Relaxed crystal structures

AlSi3AsSe6 (R3m), relaxed in r2SCAN+rVV10:
{"group": "R3m", "cell": {"a": 7.438, "c": 18.685}, "sites": [["As", "3a", 0, 0, 0], ["Al", "3a", 0, 0, 0.1359], ["Si", "9b", 0.1761, 0.8239, 0.951], ["Se", "9b", 0.5031, 0.4969, -0.0001], ["Se", "9b", 0.1562, 0.8438, 0.8325]]}

AlSi3PSe6 (R3m), relaxed in r2SCAN+rVV10:
{"group": "R3m", "cell": {"a": 7.349, "c": 18.417}, "sites": [["P", "3a", 0, 0, 0], ["Al", "3a", 0, 0, 0.1342], ["Si", "9b", 0.1735, 0.8265, 0.9534], ["Se", "9b", 0.5047, 0.4953, 0.0031], ["Se", "9b", 0.155, 0.845, 0.8332]]}

Mg3Si2Se6 (P-31c), relaxed in r2SCAN+rVV10:
{"group": "P-31c", "cell": {"a": 6.503, "c": 13.616}, "sites": [["Mg", "4f", "1/3", "2/3", 0.9945], ["Mg", "2c", "1/3", "2/3", 0.25], ["Si", "4e", 0, 0, 0.0843], ["Se", "12i", 0.3368, -0.0044, 0.126]]}

Cd3Si2Se6 (P-31c), relaxed in r2SCAN+rVV10:
{"group": "P-31c", "cell": {"a": 6.607, "c": 14.083}, "sites": [["Cd", "4f", "1/3", "2/3", 0.9995], ["Cd", "2c", "1/3", "2/3", 0.25], ["Si", "4e", 0, 0, 0.0826], ["Se", "12i", 0.3332, 0.003, 0.1271]]}

Ca3Si2Se6 (C2/m), relaxed in r2SCAN:
{"group": "C2/m", "cell": {"a": 6.865, "b": 12.003, "c": 7.673, "beta": 104.08}, "sites": [["Ca", "4g", 0, 0.3307, 0], ["Ca", "2d", 0, 0.5, 0.5], ["Si", "4i", 0.0437, 0, 0.1551], ["Se", "4i", 0.7427, 0, 0.2317], ["Se", "8j", 0.2272, 0.1564, 0.2521]]}

NaSiSe2 (P2/c), relaxed in r2SCAN:
{"group": "P2/c", "cell": {"a": 8.163, "b": 8.02, "c": 6.526, "beta": 106.09}, "sites": [["Na", "2e", 0, 0.6163, 0.25], ["Na", "2f", 0.5, 0.4038, 0.25], ["Si", "4g", 0.1492, 0.1204, 0.3071], ["Se", "4g", 0.2498, 0.1184, 1.0073], ["Se", "4g", 0.2425, 0.3553, 0.4784]]}

NaSiSe2 (P2/m), relaxed in r2SCAN+rVV10:
{"group": "P2/m", "cell": {"a": 6.923, "b": 3.7, "c": 8.316, "beta": 109.06}, "sites": [["Na", "1e", 0.5, 0.5, 0], ["Na", "1f", 0, 0.5, 0.5], ["Si", "2m", 0.0373, 0, 0.1476], ["Se", "2n", 0.2589, 0.5, 0.2523], ["Se", "2m", 0.7718, 0, 0.238]]}

NaSiSe2 (P2/m), relaxed in r2SCAN+rVV10:
{"group": "P2/m", "cell": {"a": 6.861, "b": 3.708, "c": 8.001, "beta": 99.55}, "sites": [["Na", "1e", 0.5, 0.5, 0], ["Na", "1g", 0.5, 0, 0.5], ["Si", "2m", 0.0051, 0, 0.1485], ["Se", "2n", 0.2113, 0.5, 0.2446], ["Se", "2m", 0.7207, 0, 0.2321]]}

NaSiSe2 (P2/c), relaxed in r2SCAN+rVV10:
{"group": "P2/c", "cell": {"a": 8.954, "b": 7.951, "c": 13.019, "beta": 119.09}, "sites": [["Na", "2e", 0, 0.724, 0.25], ["Na", "2c", 0, 0.5, 0], ["Na", "2f", 0.5, 0.2513, 0.25], ["Na", "2b", 0.5, 0.5, 0], ["Si", "4g", 0.149, 0.2213, 0.2971], ["Si", "4g", 0.1482, 0.9806, 0.5451], ["Se", "4g", 0.2428, 0.4617, 0.2619], ["Se", "4g", 0.2516, 0.2242, 0.4996], ["Se", "4g", 0.2548, 0.9811, 0.248], ["Se", "4g", 0.2354, 0.7521, 0.495]]}

LiSiSe2 (P2/c), relaxed in r2SCAN+rVV10:
{"group": "P2/c", "cell": {"a": 8.567, "b": 7.638, "c": 12.745, "beta": 122.32}, "sites": [["Li", "2e", 0, 0.7171, 0.25], ["Li", "2c", 0, 0.5, 0], ["Li", "2f", 0.5, 0.2944, 0.25], ["Li", "2b", 0.5, 0.5, 0], ["Si", "4g", 0.1595, 0.2299, 0.3033], ["Si", "4g", 0.1582, 0.9794, 0.5513], ["Se", "4g", 0.255, 0.481, 0.2661], ["Se", "4g", 0.2666, 0.2378, 0.5132], ["Se", "4g", 0.2777, 0.9834, 0.2625], ["Se", "4g", 0.2329, 0.7363, 0.4951]]}

NaSiSe2 (P-1), relaxed in r2SCAN+rVV10:
{"group": "P-1", "cell": {"a": 7.071, "b": 9.05, "c": 10.868, "alpha": 72.17, "beta": 77.9, "gamma": 70.67}, "sites": [["Na", "1a", 0, 0, 0], ["Na", "1f", 0.5, 0, 0.5], ["Na", "2i", 0.017, 0.349, 0.6876], ["Na", "2i", 0.4701, 0.3161, 0.1757], ["Si", "2i", 0.0313, 0.0397, 0.2999], ["Si", "2i", 0.0463, 0.7515, 0.5994], ["Si", "2i", 0.0639, 0.6119, 0.945], ["Se", "2i", 0.2119, 0.3206, 0.4233], ["Se", "2i", 0.2137, 0.1571, 0.1089], ["Se", "2i", 0.232, 0.0055, 0.7457], ["Se", "2i", 0.2496, 0.5477, 0.7495], ["Se", "2i", 0.2487, 0.6535, 0.0652], ["Se", "2i", 0.2651, 0.8077, 0.4063]]}

NaSiSe2 (P-1), relaxed in r2SCAN+rVV10:
{"group": "P-1", "cell": {"a": 7.127, "b": 8.166, "c": 7.666, "alpha": 94.82, "beta": 110.16, "gamma": 85.15}, "sites": [["Na", "2i", 0.4771, 0.2347, 1.0139], ["Na", "2i", -0.0217, 0.2736, 0.519], ["Si", "2i", 0.0354, -0.002, 0.1572], ["Si", "2i", 0.9351, 0.3969, 0.0584], ["Se", "2i", 0.7789, 0.0007, 0.2577], ["Se", "2i", 0.2114, 0.2381, 0.2478], ["Se", "2i", 0.7526, 0.2399, 0.7845], ["Se", "2i", 0.7453, 0.4964, 0.2226]]}
